Relaxed structures from a DFT study of N on O's site in amorphous In-Zn oxide (In:Zn = 1:1)

They can include metastable forms and reference structures, such as a clean host or a free molecule. Learned potentials proposed many of the starting structures, and made any amorphous part.

A periodic cell (In36NO89Zn36, charge +1), relaxed in r2SCAN:
162
Lattice="12.8171 0 0 0 12.8171 0 0 0 12.8171" pbc="T T T"
O 6.633 0.468 0.138
O 12.754 1.154 0.085
In 1.9 2.144 0.221
O 1.269 6.011 0.216
Zn 6.846 7.3 0.194
O 11.177 6.139 0.272
O 12.736 8.928 0.3
O 4.002 2.591 0.587
O 4.442 10.342 0.565
O 9.737 3.294 0.711
In 7.991 2.049 0.814
O 7.362 9.081 0.825
Zn 11.379 10.114 0.868
O 1.018 11.368 0.934
In 5.443 4.353 1.01
In 6.322 11.296 1.042
Zn 12.767 7.134 1.061
O 6.939 5.759 1.246
In 3.081 11.892 1.216
Zn 9.557 12.189 1.191
Zn 2.481 4.986 1.459
O 2.652 7.942 1.508
In 9.807 5.09 1.629
Zn 1.268 9.486 1.65
O 1.144 3.605 1.658
O 11.299 11.856 1.903
In 0.247 0.209 2.128
O 2.297 0.894 2.095
O 6.331 2.735 2.182
O 8.14 11.312 2.156
O 4.924 12.462 2.301
In 4.141 8.993 2.355
In 4.41 1.723 2.463
O 9.155 6.992 2.475
O 4.045 4.824 2.572
In 8.396 9.145 2.592
O 10.527 9.359 2.601
O 8.717 1.432 2.845
O 2.65 10.388 2.82
O 0.175 7.898 2.874
Zn 7.446 6.043 3.094
O 11.349 5.12 3.199
O 5.842 9.721 3.197
In 0.126 3.677 3.423
O 8.535 4.43 3.379
In 11.045 7.436 3.422
O 12.232 1.638 3.509
Zn 7.497 2.789 3.749
Zn 8.2 12.576 3.653
In 11.287 10.934 3.808
Zn 10.33 1.534 3.973
Zn 5.141 11.459 3.985
Zn 1.63 7.562 4.062
O 0.38 11.812 4.087
O 4.215 2.061 4.412
In 4.087 5.728 4.379
O 3.664 7.872 4.362
O 6.211 6.531 4.467
O 1.908 5.69 4.616
O 8.153 8.938 4.646
Zn 2.002 10.789 4.6
O 9.985 12.414 4.59
Zn 6 8.441 4.717
O 6.801 12.104 4.841
In 9.919 4.893 4.915
Zn 0.163 0.616 5.181
Zn 3.412 0.632 5.296
O 10.477 6.871 5.303
O 3.721 11.572 5.311
O 10.164 2.856 5.445
O 0.096 3.638 5.48
O 1.367 9.099 5.52
O 6.993 2.197 5.575
O 11.102 9.914 5.596
Zn 7.45 10.49 5.656
Zn 5.13 2.783 5.927
O 1.755 1.147 5.979
O 4.799 4.671 6.075
O 5.792 9.638 6.245
In 9.46 8.445 6.315
Zn 7.096 0.348 6.43
O 8.382 4.871 6.368
In 1.161 5.082 6.5
In 6.655 5.961 6.527
In 3.159 8.326 6.482
In 10.288 11.935 6.661
O 11.861 0.534 6.816
In 8.471 2.883 6.91
In 11.757 2.705 6.978
In 12.613 9.413 6.956
O 8.78 10.481 7.048
O 4.872 7.168 7.096
Zn 4.7 11.165 7.052
O 8.881 0.64 7.247
O 4.369 1.578 7.314
O 7.789 7.6 7.408
O 2.206 6.66 7.463
In 2.331 1.738 7.837
O 11.009 8.21 7.769
O 3.44 9.901 7.762
O 12.343 4.901 7.892
Zn 5.927 8.652 7.88
O 6.227 12.095 7.887
O 2.356 3.914 8
In 3.956 5.376 7.954
O 11.583 11.014 8.206
O 10.136 3.003 8.27
O 6.077 5.04 8.44
Zn 5.716 1.129 8.616
O 0.309 2.091 8.566
O 0.869 8.849 8.635
Zn 7.836 11.019 8.689
O 7.29 2.342 8.767
In 11.796 6.714 8.969
O 2.025 12.727 8.965
In 12.65 12.757 8.967
In 9.238 1.303 9.276
Zn 10.697 9.596 9.283
Zn 1.913 7.233 9.42
In 2.17 10.378 9.363
In 8.139 7.276 9.474
In 0.69 3.892 9.566
N 6.71 5.556 9.689
O 6.052 8.501 9.749
O 8.779 9.466 9.673
Zn 10.303 4.154 9.847
O 9.965 6.038 9.82
O 3.583 6.014 9.96
O 8.397 12.349 10.052
O 0.554 5.966 10.199
O 11.081 0.598 10.254
O 3.851 11.002 10.345
In 7.33 3.689 10.422
Zn 3.412 0.045 10.47
O 5.193 0.9 10.472
Zn 5.35 6.744 10.47
O 11.445 8.28 10.562
O 0.447 11.098 10.558
O 9.193 2.819 10.81
O 2.211 8.52 10.948
O 11.875 3.746 11.044
O 2.005 3.138 11.095
Zn 3.212 4.519 11.141
Zn 6.78 12.64 11.074
Zn 0.262 9.149 11.2
In 4.963 9.658 11.311
Zn 10.009 12.163 11.259
Zn 10.306 7.04 11.621
O 8.366 7.436 11.636
O 6.679 10.809 11.717
In 8.352 9.556 11.753
Zn 12.668 5.222 12.01
Zn 0.766 12.268 12.026
In 10.965 2.158 12.15
O 2.621 0.262 12.206
Zn 5.226 1.724 12.221
O 5.061 7.734 12.159
O 6.572 3.224 12.278
In 2.963 7.226 12.413
O 9.97 10.669 12.441
O 9.501 0.714 12.687
O 3.882 5.3 12.712

A periodic cell (In36NO89Zn36, charge +1), relaxed in HSE06:
162
Lattice="12.8171 0 0 0 12.8171 0 0 0 12.8171" pbc="T T T"
O 6.647 0.477 0.14
O 12.747 1.164 0.094
In 1.893 2.143 0.236
O 1.277 6.009 0.22
Zn 6.847 7.316 0.189
O 11.18 6.132 0.265
O 12.722 8.933 0.308
O 3.997 2.59 0.599
O 4.454 10.363 0.571
O 9.723 3.309 0.699
In 7.991 2.061 0.815
O 7.388 9.085 0.824
Zn 11.351 10.102 0.874
O 1.029 11.377 0.929
In 5.432 4.36 1.023
In 6.324 11.312 1.035
Zn 12.774 7.133 1.058
In 3.082 11.903 1.215
Zn 9.568 12.191 1.185
O 6.882 5.79 1.26
Zn 2.481 4.976 1.472
O 2.659 7.971 1.496
In 9.839 5.082 1.642
Zn 1.279 9.496 1.619
O 1.151 3.594 1.693
O 11.304 11.844 1.913
In 0.246 0.197 2.124
O 2.289 0.888 2.092
O 8.135 11.316 2.141
O 6.332 2.739 2.168
O 4.925 12.471 2.29
In 4.13 9.017 2.358
In 4.416 1.721 2.458
O 9.174 6.981 2.458
O 4.047 4.842 2.59
In 8.397 9.153 2.592
O 10.518 9.362 2.619
O 8.718 1.433 2.844
O 2.646 10.4 2.81
O 0.155 7.857 2.886
Zn 7.448 6.044 3.086
O 11.344 5.088 3.214
O 5.831 9.713 3.197
In 0.104 3.645 3.432
O 8.536 4.435 3.37
In 11.03 7.438 3.427
O 12.228 1.621 3.503
Zn 8.213 12.569 3.644
Zn 7.498 2.79 3.741
In 11.289 10.933 3.816
Zn 10.326 1.53 3.985
Zn 5.161 11.468 3.977
Zn 1.614 7.565 4.088
O 0.376 11.803 4.085
O 4.252 2.034 4.401
In 4.092 5.745 4.391
O 3.673 7.884 4.377
O 6.218 6.529 4.479
O 8.166 8.936 4.634
Zn 2.011 10.787 4.597
O 9.992 12.405 4.596
O 1.934 5.716 4.67
Zn 5.962 8.437 4.72
O 6.824 12.095 4.841
In 9.896 4.894 4.91
Zn 0.168 0.605 5.181
Zn 3.414 0.64 5.304
O 10.446 6.866 5.287
O 3.734 11.58 5.296
O 10.172 2.871 5.446
O 0.124 3.618 5.484
O 1.37 9.101 5.533
O 7.004 2.202 5.581
O 11.114 9.907 5.593
Zn 7.457 10.472 5.652
Zn 5.131 2.785 5.926
O 1.758 1.126 5.988
O 4.796 4.676 6.078
In 9.461 8.444 6.311
O 5.809 9.633 6.254
Zn 7.109 0.349 6.423
O 8.364 4.858 6.353
In 1.171 5.065 6.513
In 6.656 5.961 6.527
In 3.141 8.313 6.503
In 10.295 11.94 6.663
O 11.857 0.542 6.813
In 8.476 2.885 6.91
In 11.758 2.708 6.974
In 12.611 9.412 6.956
O 8.798 10.485 7.041
Zn 4.707 11.152 7.031
O 4.862 7.161 7.086
O 8.892 0.639 7.256
O 4.357 1.597 7.325
O 7.803 7.587 7.413
O 2.21 6.648 7.477
O 11.022 8.194 7.75
In 2.322 1.737 7.831
O 3.444 9.895 7.76
O 12.348 4.901 7.883
In 3.958 5.372 7.949
Zn 5.92 8.626 7.879
O 6.228 12.108 7.876
O 2.356 3.908 8.007
O 11.592 11.017 8.192
O 10.136 3.003 8.258
O 6.082 5.071 8.443
Zn 5.708 1.134 8.62
O 0.308 2.095 8.557
O 0.884 8.86 8.613
Zn 7.855 11.042 8.678
O 7.291 2.353 8.766
In 11.781 6.699 8.96
O 2.012 12.738 8.967
In 12.647 12.757 8.96
In 9.239 1.315 9.272
Zn 10.697 9.577 9.265
Zn 1.904 7.214 9.427
In 2.166 10.37 9.354
In 8.127 7.273 9.478
In 0.685 3.879 9.568
N 6.71 5.548 9.678
O 8.781 9.473 9.674
Zn 10.308 4.148 9.841
O 9.957 6.036 9.809
O 6.052 8.503 9.751
O 3.593 5.988 9.949
O 8.39 12.373 10.05
O 11.078 0.596 10.233
O 0.533 5.946 10.181
In 7.328 3.693 10.42
O 3.819 10.973 10.372
Zn 3.407 0.025 10.478
O 5.184 0.895 10.479
Zn 5.342 6.747 10.461
O 11.454 8.266 10.544
O 0.459 11.098 10.554
O 9.185 2.826 10.797
O 11.87 3.737 11.045
O 2.194 8.483 10.955
O 1.973 3.163 11.128
Zn 6.775 12.643 11.078
Zn 3.206 4.524 11.154
Zn 0.262 9.144 11.202
In 4.972 9.66 11.316
Zn 9.991 12.188 11.26
Zn 10.305 7.034 11.61
O 8.368 7.453 11.624
In 8.352 9.564 11.746
O 6.679 10.808 11.722
Zn 12.675 5.225 12.002
Zn 0.779 12.272 12.023
O 5.051 7.744 12.15
O 2.624 0.274 12.214
Zn 5.236 1.735 12.226
In 10.962 2.17 12.156
O 6.571 3.238 12.271
In 2.967 7.224 12.426
O 9.961 10.677 12.431
O 9.511 0.733 12.695
O 3.882 5.304 12.723

A periodic cell (In36NO89Zn36, net moment 1 μB), relaxed in r2SCAN:
162
Lattice="12.8171 0 0 0 12.8171 0 0 0 12.8171" pbc="T T T"
O 12.736 1.16 0.04
O 6.656 0.512 0.058
Zn 6.858 7.34 0.103
In 1.883 2.167 0.161
O 1.263 6.019 0.18
O 11.222 6.127 0.247
O 12.695 8.919 0.33
O 4.465 10.438 0.499
O 3.989 2.558 0.561
In 7.992 2.108 0.741
O 9.762 3.322 0.713
O 7.35 9.125 0.79
Zn 11.371 10.167 0.842
O 1.001 11.364 0.898
In 5.448 4.373 0.992
In 6.343 11.395 0.988
Zn 12.778 7.108 1.088
O 6.85 5.863 1.245
In 3.061 11.918 1.187
Zn 9.537 12.268 1.204
Zn 2.495 4.942 1.342
O 2.691 7.93 1.346
O 1.142 3.593 1.64
Zn 1.291 9.457 1.598
In 9.94 5.108 1.66
O 11.279 11.905 1.9
In 0.237 0.223 2.094
O 2.276 0.893 2.073
In 4.18 8.995 2.128
O 6.322 2.732 2.163
O 8.122 11.354 2.154
O 4.92 12.497 2.288
In 4.373 1.761 2.454
O 9.225 6.99 2.519
O 10.498 9.402 2.522
O 4.014 4.718 2.551
In 8.384 9.168 2.555
O 8.73 1.391 2.82
O 2.676 10.341 2.761
O 0.203 7.86 2.887
Zn 7.495 6.05 3.04
O 5.799 9.683 3.12
O 8.534 4.404 3.328
O 11.404 5.071 3.257
O 12.246 1.65 3.488
In 0.227 3.711 3.466
In 11.07 7.604 3.563
Zn 7.506 2.757 3.704
Zn 8.171 12.57 3.708
In 11.284 10.936 3.788
Zn 10.348 1.55 3.917
Zn 5.157 11.424 3.931
Zn 1.662 7.512 4.073
O 0.373 11.789 4.069
O 4.059 2.093 4.402
In 4.06 5.585 4.371
O 6.201 6.457 4.413
O 3.678 7.699 4.435
O 1.833 5.555 4.519
Zn 5.974 8.376 4.564
O 8.098 8.939 4.607
Zn 2.013 10.761 4.552
O 9.997 12.393 4.601
In 9.88 4.875 4.873
O 6.774 12.061 4.876
Zn 0.137 0.662 5.143
O 11.231 9.455 5.248
Zn 3.443 0.557 5.271
O 10.423 6.79 5.333
O 3.758 11.491 5.279
O 10.166 2.861 5.422
O 6.958 2.128 5.513
O 0.278 3.401 5.521
O 1.471 9.052 5.497
Zn 7.334 10.433 5.75
Zn 5.123 2.748 5.85
O 1.756 0.734 6.049
O 4.851 4.635 6.149
O 5.676 9.41 6.176
O 8.29 4.832 6.339
In 9.466 8.444 6.256
In 6.664 6.022 6.446
Zn 6.902 0.328 6.548
In 1.197 5.012 6.471
In 3.272 8.226 6.496
In 10.211 12.081 6.686
O 11.81 0.613 6.79
In 8.45 2.838 6.841
In 12.634 9.351 6.822
In 11.733 2.768 7.013
O 8.871 10.47 6.952
Zn 4.664 11.052 7.033
O 4.35 1.511 7.228
O 8.769 0.674 7.266
O 2.32 6.547 7.396
O 5.037 6.942 7.435
O 7.831 7.62 7.38
O 11.006 8.223 7.731
In 2.277 1.669 7.767
O 12.349 4.899 7.807
O 3.482 9.759 7.826
O 6.285 11.773 7.776
Zn 5.969 8.649 7.903
O 2.313 3.829 7.96
O 11.636 11.002 8.008
In 3.976 5.181 8.125
O 10.083 3.042 8.259
O 0.861 8.779 8.524
O 0.296 2.081 8.572
O 7.249 2.482 8.661
Zn 7.848 10.963 8.659
Zn 5.342 1.963 8.797
In 11.833 6.729 8.908
In 12.625 12.757 8.918
O 1.993 12.701 8.96
Zn 10.802 9.634 9.215
In 9.135 1.386 9.3
Zn 1.924 7.237 9.351
In 8.294 7.398 9.449
In 2.123 10.317 9.354
O 4.899 3.79 9.537
In 0.721 3.875 9.576
O 8.879 9.534 9.646
O 10.029 6.087 9.799
O 6.153 8.658 9.758
Zn 10.199 4.189 9.863
N 6.927 5.827 9.931
O 3.538 6.205 10.024
O 8.384 12.369 10
O 0.554 5.961 10.128
O 11.034 0.62 10.175
In 7.095 3.797 10.345
Zn 5.364 6.869 10.337
O 3.788 10.997 10.33
Zn 3.389 0.038 10.427
O 5.156 0.913 10.435
O 11.474 8.313 10.524
O 0.367 11.091 10.509
O 9.045 2.898 10.8
O 2.137 8.566 10.917
Zn 6.723 12.661 10.936
O 11.836 3.762 10.998
Zn 3.629 4.282 10.968
O 2 3.27 11.143
Zn 0.253 9.138 11.249
Zn 9.983 12.21 11.222
In 4.974 9.711 11.279
Zn 10.378 7.079 11.62
O 8.463 7.529 11.652
In 8.368 9.626 11.733
O 6.691 10.867 11.683
Zn 12.71 5.205 11.961
Zn 0.743 12.262 11.98
In 10.957 2.195 12.123
O 5.052 7.781 12.11
O 2.582 0.267 12.164
Zn 5.225 1.739 12.19
In 2.968 7.111 12.223
O 6.557 3.265 12.275
O 9.969 10.742 12.429
O 3.888 5.217 12.644
O 9.501 0.759 12.655

A periodic cell (In36NO89Zn36, net moment 1 μB), relaxed in HSE06:
162
Lattice="12.8171 0 0 0 12.8171 0 0 0 12.8171" pbc="T T T"
O 6.684 0.577 0.03
O 12.734 1.173 0.047
Zn 6.881 7.345 0.087
In 1.877 2.176 0.19
O 1.266 6.033 0.161
O 11.218 6.123 0.223
O 12.694 8.933 0.328
O 4.515 10.553 0.43
O 3.981 2.562 0.586
In 7.997 2.156 0.741
O 9.754 3.356 0.7
O 7.338 9.148 0.785
Zn 11.361 10.174 0.838
O 1.017 11.374 0.888
In 6.375 11.504 0.939
In 5.443 4.413 1.047
Zn 12.761 7.111 1.066
In 3.063 11.956 1.175
Zn 9.545 12.283 1.193
O 6.778 5.943 1.313
O 2.719 7.964 1.298
Zn 2.495 4.96 1.363
Zn 1.326 9.463 1.559
O 1.165 3.595 1.673
In 9.956 5.119 1.675
In 4.269 9.051 1.889
O 11.283 11.92 1.885
In 0.236 0.223 2.082
O 2.273 0.892 2.074
O 8.104 11.381 2.13
O 6.31 2.756 2.171
O 4.941 12.509 2.274
In 4.387 1.761 2.458
O 9.249 6.986 2.508
In 8.35 9.179 2.548
O 10.475 9.437 2.497
O 4.006 4.794 2.602
O 2.751 10.341 2.687
O 8.723 1.416 2.814
O 0.173 7.823 2.877
Zn 7.475 6.104 3.095
O 5.749 9.577 3.146
O 8.519 4.444 3.323
O 11.394 4.975 3.254
O 12.248 1.637 3.475
In 0.221 3.68 3.481
In 11.034 7.675 3.56
Zn 7.509 2.79 3.705
Zn 8.17 12.588 3.697
In 11.263 10.965 3.764
Zn 10.347 1.568 3.916
Zn 5.19 11.381 3.886
O 0.365 11.795 4.02
Zn 1.623 7.476 4.072
O 4.08 2.052 4.4
Zn 2.03 10.791 4.447
In 4.023 5.57 4.457
O 6.159 6.487 4.486
O 1.786 5.535 4.557
Zn 5.54 8.338 4.641
O 8.266 8.941 4.567
O 9.998 12.412 4.59
O 3.582 7.65 4.731
In 9.882 4.883 4.856
O 6.801 12 4.866
Zn 0.16 0.666 5.131
O 11.21 9.493 5.218
O 3.783 11.459 5.243
Zn 3.468 0.537 5.306
O 10.482 6.78 5.309
O 10.173 2.875 5.423
O 1.35 9.138 5.399
O 6.96 2.117 5.51
O 0.327 3.309 5.531
Zn 7.413 10.324 5.662
Zn 5.127 2.75 5.848
O 1.768 0.635 6.069
O 4.796 4.622 6.176
O 5.807 9.379 6.217
O 8.273 4.809 6.279
In 9.509 8.422 6.251
Zn 6.942 0.29 6.522
In 1.213 4.933 6.49
In 6.727 6.084 6.489
In 2.823 8.312 6.655
In 10.2 12.098 6.67
O 11.812 0.595 6.776
In 8.442 2.847 6.832
In 12.577 9.456 6.787
O 8.907 10.479 6.949
Zn 4.761 11.019 6.925
In 11.72 2.744 7.002
O 4.323 1.529 7.235
O 8.785 0.696 7.254
O 7.989 7.558 7.386
O 2.338 6.457 7.463
O 11.106 8.217 7.699
In 2.26 1.634 7.753
O 12.336 4.856 7.757
O 5.27 6.723 7.798
O 6.276 11.818 7.804
O 3.721 9.649 7.903
O 2.303 3.784 8
Zn 5.604 8.661 7.986
O 11.635 11.004 8.012
O 10.079 3.045 8.248
In 3.996 5.104 8.169
O 1.146 8.86 8.226
O 0.292 2.052 8.561
Zn 7.854 10.966 8.622
O 7.246 2.505 8.656
Zn 5.346 1.949 8.796
In 11.756 6.634 8.847
In 12.626 12.739 8.914
O 1.994 12.679 8.965
Zn 10.773 9.596 9.192
In 9.144 1.403 9.282
Zn 1.885 7.155 9.386
In 2.181 10.307 9.373
In 8.21 7.433 9.453
In 0.707 3.821 9.589
O 4.891 3.755 9.602
O 8.876 9.547 9.656
O 9.99 6.078 9.783
O 6.178 8.661 9.785
Zn 10.172 4.177 9.878
O 8.389 12.401 9.969
O 11.043 0.613 10.148
N 6.954 5.831 10.061
O 0.491 5.914 10.072
O 3.508 6.172 10.097
Zn 5.339 6.864 10.32
Zn 3.398 0.032 10.441
In 7.076 3.792 10.356
O 3.798 10.984 10.37
O 5.148 0.925 10.452
O 11.52 8.275 10.453
O 0.405 11.071 10.497
O 9.021 2.887 10.794
O 2.08 8.53 10.848
Zn 6.735 12.701 10.901
O 11.823 3.744 10.997
Zn 3.611 4.272 11.022
O 1.96 3.29 11.187
Zn 9.956 12.248 11.212
Zn 0.232 9.149 11.254
In 5.057 9.738 11.266
Zn 10.38 7.068 11.573
O 8.486 7.572 11.66
In 8.391 9.646 11.744
O 6.742 10.912 11.676
Zn 12.708 5.206 11.947
Zn 0.755 12.268 11.973
In 10.958 2.208 12.145
O 5.024 7.841 12.146
O 2.577 0.29 12.166
Zn 5.238 1.795 12.193
In 2.968 7.1 12.195
O 6.559 3.317 12.309
O 9.982 10.766 12.408
O 9.508 0.789 12.659
O 3.893 5.225 12.688

A periodic cell (In36NO89Zn36, charge -1), relaxed in r2SCAN:
162
Lattice="12.8171 0 0 0 12.8171 0 0 0 12.8171" pbc="T T T"
O 12.801 1.132 0.098
Zn 6.843 7.338 0.127
In 1.927 2.16 0.233
O 1.245 6.034 0.208
O 11.198 6.14 0.25
In 7.987 2.296 0.256
O 12.668 8.972 0.349
O 4.539 10.397 0.548
O 4.022 2.562 0.568
O 9.792 3.354 0.626
O 7.386 9.133 0.768
Zn 11.306 10.231 0.838
O 1.05 11.359 0.936
In 6.413 11.457 0.931
In 5.437 4.415 1
Zn 12.749 7.151 1.061
In 3.126 11.882 1.203
O 6.822 5.909 1.335
O 2.723 7.965 1.308
Zn 2.492 4.984 1.4
Zn 9.553 12.682 1.501
Zn 1.319 9.45 1.582
O 1.186 3.588 1.694
In 9.951 5.099 1.682
O 11.283 11.948 1.913
O 6.437 2.729 2.001
O 2.352 0.859 2.102
O 8.151 11.412 2.144
In 0.305 0.191 2.156
In 4.198 8.942 2.238
O 5.013 12.471 2.276
In 4.509 1.725 2.411
O 9.226 6.986 2.548
In 8.376 9.216 2.55
O 10.5 9.419 2.527
O 4.049 4.799 2.586
O 2.71 10.333 2.781
O 8.891 1.308 2.861
O 0.204 7.848 2.885
Zn 7.493 6.042 3.141
O 5.864 9.604 3.174
O 8.581 4.393 3.311
O 11.423 5.037 3.268
O 12.303 1.641 3.518
In 0.272 3.717 3.519
Zn 7.602 2.702 3.553
In 11.066 7.614 3.558
In 11.304 10.928 3.796
Zn 8.193 12.557 3.789
Zn 5.208 11.361 3.929
Zn 10.426 1.528 4.038
Zn 1.658 7.463 4.061
O 0.391 11.777 4.093
O 4.161 2.109 4.341
In 4.15 5.613 4.443
O 3.649 7.705 4.375
O 1.85 5.518 4.543
O 6.264 6.409 4.592
O 8.166 8.974 4.604
Zn 2.044 10.758 4.569
Zn 6.104 8.317 4.664
O 10.037 12.363 4.658
In 9.898 4.879 4.886
O 6.778 12.064 4.908
Zn 3.488 0.605 5.24
Zn 0.149 0.656 5.184
O 3.781 11.529 5.239
O 10.477 6.79 5.341
O 11.246 9.465 5.273
O 7.021 2.118 5.419
O 10.206 2.866 5.473
O 1.456 9.046 5.49
O 0.266 3.378 5.571
Zn 5.203 2.755 5.815
Zn 7.387 10.442 5.761
O 1.795 0.763 6.017
O 5.704 9.498 6.146
O 4.852 4.605 6.234
O 8.336 4.834 6.334
In 9.489 8.436 6.262
In 1.173 5.002 6.494
In 3.221 8.229 6.493
Zn 6.92 0.339 6.573
In 10.235 12.072 6.741
O 11.832 0.608 6.83
In 8.45 2.841 6.818
In 6.685 5.95 6.811
In 12.637 9.341 6.847
O 8.893 10.476 6.979
Zn 4.671 11.098 7.005
O 4.336 1.492 7.144
In 11.712 2.765 7.087
O 8.787 0.68 7.266
O 4.869 7.058 7.308
O 7.822 7.725 7.341
O 2.228 6.555 7.423
O 11.021 8.197 7.744
In 2.268 1.673 7.757
O 12.308 4.861 7.83
O 3.447 9.83 7.772
O 6.272 11.815 7.827
Zn 5.917 8.687 7.856
O 2.276 3.825 7.983
In 3.955 5.194 8.144
O 11.626 10.993 8.072
O 10.039 3.024 8.337
O 0.866 8.809 8.542
O 0.292 2.059 8.619
O 7.174 2.444 8.562
Zn 5.283 1.903 8.744
Zn 7.828 10.916 8.662
In 11.757 6.662 8.927
O 1.994 12.705 8.961
In 12.615 12.746 8.99
N 6.723 5.79 9.17
Zn 10.766 9.593 9.24
In 9.052 1.389 9.322
Zn 1.864 7.219 9.364
In 8.19 7.33 9.431
In 2.136 10.303 9.361
O 4.739 3.681 9.54
In 0.7 3.861 9.604
O 8.842 9.473 9.627
O 6.108 8.699 9.713
O 9.954 6.037 9.825
Zn 10.088 4.138 9.979
O 3.494 6.182 10.032
O 8.384 12.347 9.992
In 6.92 3.947 10.104
O 0.505 5.935 10.146
O 11.013 0.666 10.237
Zn 5.379 6.859 10.164
Zn 3.356 0.008 10.431
O 5.109 0.877 10.383
O 3.759 10.96 10.411
O 11.459 8.254 10.525
O 0.385 11.106 10.537
O 8.786 2.895 10.83
Zn 6.666 12.624 10.84
O 2.095 8.541 10.926
O 11.784 3.751 11.023
Zn 3.572 4.271 10.999
O 1.925 3.286 11.224
Zn 0.212 9.134 11.258
In 4.99 9.674 11.316
Zn 9.954 12.208 11.266
Zn 10.313 7.054 11.616
O 8.385 7.474 11.616
In 8.382 9.594 11.71
O 6.705 10.863 11.663
Zn 12.698 5.201 11.985
O 5.092 7.691 12.013
Zn 0.797 12.235 12.022
Zn 5.182 1.806 12.079
O 6.409 3.445 12.096
O 2.625 0.264 12.197
In 11.084 2.125 12.152
In 2.98 7.101 12.208
O 10.07 10.622 12.249
O 6.661 0.596 12.733
O 9.538 0.778 12.652
O 3.84 5.208 12.674

A periodic cell (In36NO89Zn36, charge -1), relaxed in HSE06:
162
Lattice="12.8171 0 0 0 12.8171 0 0 0 12.8171" pbc="T T T"
O 12.804 1.137 0.111
Zn 6.848 7.347 0.123
In 1.927 2.16 0.243
In 7.997 2.333 0.186
O 1.26 6.04 0.22
O 11.207 6.129 0.248
O 12.657 8.979 0.364
O 4.56 10.452 0.527
O 4.017 2.56 0.573
O 9.787 3.37 0.606
O 7.407 9.134 0.766
Zn 11.273 10.226 0.842
O 1.068 11.369 0.929
In 6.425 11.515 0.908
In 5.437 4.428 1.011
Zn 12.754 7.151 1.07
In 3.13 11.913 1.198
O 6.783 5.938 1.35
O 2.745 8.001 1.288
Zn 2.499 4.976 1.415
Zn 1.337 9.465 1.549
Zn 9.566 12.721 1.519
O 1.195 3.577 1.718
In 9.976 5.087 1.694
O 11.287 11.945 1.923
O 6.439 2.739 1.98
O 2.34 0.86 2.096
O 8.141 11.432 2.126
In 0.31 0.173 2.157
In 4.222 9.004 2.159
O 5.02 12.494 2.258
In 4.526 1.741 2.405
O 9.257 6.968 2.531
O 10.473 9.437 2.541
O 4.059 4.807 2.605
In 8.353 9.242 2.556
O 2.729 10.35 2.758
O 8.908 1.303 2.893
O 0.182 7.805 2.909
Zn 7.501 6.051 3.139
O 5.85 9.6 3.168
O 8.58 4.4 3.309
O 11.409 4.954 3.275
O 12.303 1.601 3.527
Zn 7.61 2.703 3.533
In 0.239 3.653 3.514
In 11.042 7.642 3.561
In 11.306 10.923 3.801
Zn 8.209 12.544 3.795
Zn 5.217 11.378 3.917
Zn 10.431 1.517 4.079
Zn 1.655 7.466 4.096
O 0.395 11.75 4.09
O 4.199 2.085 4.33
O 3.673 7.713 4.44
In 4.15 5.623 4.459
O 1.895 5.545 4.601
O 6.265 6.407 4.601
O 8.171 8.962 4.589
Zn 2.066 10.732 4.559
Zn 5.988 8.305 4.66
O 10.051 12.342 4.675
In 9.886 4.873 4.882
O 6.795 12.047 4.907
Zn 0.152 0.605 5.197
O 3.788 11.539 5.228
Zn 3.487 0.615 5.256
O 10.451 6.785 5.315
O 11.251 9.452 5.267
O 7.032 2.118 5.425
O 10.206 2.873 5.49
O 1.452 9.042 5.505
O 0.252 3.399 5.564
Zn 7.393 10.409 5.744
Zn 5.208 2.756 5.816
O 1.794 0.813 6.008
O 4.851 4.608 6.243
O 5.715 9.493 6.157
O 8.327 4.825 6.33
In 9.483 8.425 6.253
In 1.179 4.991 6.504
In 3.197 8.206 6.531
Zn 6.941 0.326 6.567
O 11.827 0.604 6.834
In 8.449 2.842 6.821
In 6.687 5.946 6.813
In 12.628 9.33 6.846
In 10.236 12.066 6.752
O 8.903 10.469 6.97
Zn 4.676 11.075 6.993
In 11.714 2.765 7.084
O 4.316 1.513 7.155
O 8.802 0.678 7.272
O 4.865 7.044 7.323
O 7.836 7.71 7.348
O 2.225 6.538 7.449
O 11.026 8.173 7.727
In 2.256 1.679 7.758
O 12.309 4.86 7.825
O 3.432 9.826 7.77
O 6.275 11.809 7.822
Zn 5.93 8.655 7.852
O 2.268 3.821 7.997
In 3.951 5.187 8.147
O 11.629 10.988 8.062
O 10.041 3.019 8.333
O 0.866 8.807 8.525
O 0.282 2.065 8.612
O 7.175 2.448 8.558
Zn 5.279 1.909 8.749
Zn 7.843 10.924 8.651
In 11.74 6.642 8.921
O 1.977 12.727 8.96
In 12.613 12.744 8.986
N 6.727 5.796 9.169
Zn 10.76 9.567 9.223
In 9.06 1.397 9.315
Zn 1.846 7.195 9.379
In 8.189 7.321 9.435
In 2.128 10.27 9.368
O 4.736 3.689 9.543
In 0.691 3.848 9.608
O 8.838 9.467 9.627
O 6.105 8.708 9.714
O 9.948 6.028 9.822
Zn 10.094 4.125 9.983
O 3.497 6.173 10.037
O 8.384 12.368 9.983
In 6.903 3.955 10.085
O 0.48 5.912 10.139
O 11.018 0.663 10.229
Zn 5.369 6.874 10.154
O 5.094 0.877 10.384
O 3.73 10.933 10.426
Zn 3.35 12.805 10.427
O 11.46 8.236 10.512
O 0.399 11.104 10.531
O 8.757 2.899 10.813
Zn 6.664 12.635 10.824
O 2.073 8.512 10.927
O 11.782 3.735 11.032
Zn 3.555 4.286 11.004
O 1.904 3.302 11.243
Zn 0.198 9.128 11.266
In 5.011 9.69 11.305
Zn 9.938 12.226 11.271
Zn 10.313 7.041 11.614
O 8.388 7.486 11.607
In 8.383 9.595 11.705
O 6.717 10.874 11.664
Zn 12.71 5.205 11.987
O 5.082 7.722 12.015
Zn 0.814 12.238 12.017
Zn 5.188 1.824 12.077
O 6.402 3.471 12.084
O 2.629 0.278 12.197
In 11.104 2.125 12.168
In 2.986 7.101 12.213
O 10.066 10.621 12.228
O 6.683 0.624 12.71
O 9.553 0.802 12.657
O 3.848 5.216 12.684
